Relaxed crystal structures

Eu2OsRh4B4 (Fmmm), relaxed in r2SCAN:
{"group": "Fmmm", "cell": {"a": 5.465, "b": 10.015, "c": 11.209}, "sites": [["Eu", "8i", 0, 0, 0.3568], ["Os", "4a", 0, 0, 0], ["Rh", "8e", 0.25, 0.25, 0], ["Rh", "8f", 0.25, 0.25, 0.25], ["B", "16m", 0, 0.1581, 0.1303]]}

Ra2Rh5B4 (Fmmm), relaxed in r2SCAN:
{"group": "Fmmm", "cell": {"a": 5.663, "b": 10.637, "c": 11.371}, "sites": [["Ra", "8i", 0, 0, 0.3526], ["Rh", "4a", 0, 0, 0], ["Rh", "8e", 0.25, 0.25, 0], ["Rh", "8f", 0.25, 0.25, 0.25], ["B", "16m", 0, 0.1713, 0.1243]]}

Ra2Rh5B4 (Fmmm), relaxed in PBE:
{"group": "Fmmm", "cell": {"a": 5.683, "b": 10.668, "c": 11.404}, "sites": [["Ra", "8i", 0, 0, 0.3524], ["Rh", "4a", 0, 0, 0], ["Rh", "8e", 0.25, 0.25, 0], ["Rh", "8f", 0.25, 0.25, 0.25], ["B", "16m", 0, 0.1708, 0.1245]]}

Os4Rh3B4 (Fmmm), relaxed in PBE:
{"group": "Fmmm", "cell": {"a": 4.45, "b": 8.212, "c": 13.871}, "sites": [["Rh", "8i", 0, 0, 0.1964], ["Rh", "4a", 0, 0, 0], ["B", "8e", 0.25, 0.25, 0], ["B", "8f", 0.25, 0.25, 0.25], ["Os", "16m", 0, 0.3456, 0.122]]}

Ba2Rh3Ir2B4 (Fmmm), relaxed in r2SCAN:
{"group": "Fmmm", "cell": {"a": 5.599, "b": 10.526, "c": 11.311}, "sites": [["Ba", "8i", 0, 0, 0.357], ["Rh", "4a", 0, 0, 0], ["Rh", "8e", 0.25, 0.25, 0], ["Ir", "8f", 0.25, 0.25, 0.25], ["B", "16m", 0, 0.1678, 0.1283]]}

Tc4Rh3B4 (Fmmm), relaxed in r2SCAN:
{"group": "Fmmm", "cell": {"a": 4.738, "b": 7.537, "c": 13.995}, "sites": [["Rh", "8i", 0, 0, 0.2048], ["Rh", "4a", 0, 0, 0], ["B", "8e", 0.25, 0.25, 0], ["B", "8f", 0.25, 0.25, 0.25], ["Tc", "16m", 0, 0.3378, 0.1174]]}

Mo4Rh3B4 (Fmmm), relaxed in PBE:
{"group": "Fmmm", "cell": {"a": 5.027, "b": 7.625, "c": 13.931}, "sites": [["Rh", "8i", 0, 0, 0.2083], ["Rh", "4a", 0, 0, 0], ["B", "8e", 0.25, 0.25, 0], ["B", "8f", 0.25, 0.25, 0.25], ["Mo", "16m", 0, 0.331, 0.1165]]}

Tc4Rh3B2C2 (Fmmm), relaxed in r2SCAN:
{"group": "Fmmm", "cell": {"a": 4.951, "b": 7.397, "c": 13.531}, "sites": [["Rh", "8i", 0, 0, 0.2094], ["Rh", "4a", 0, 0, 0], ["C", "8e", 0.25, 0.25, 0], ["B", "8f", 0.25, 0.25, 0.25], ["Tc", "16m", 0, 0.3353, 0.1097]]}
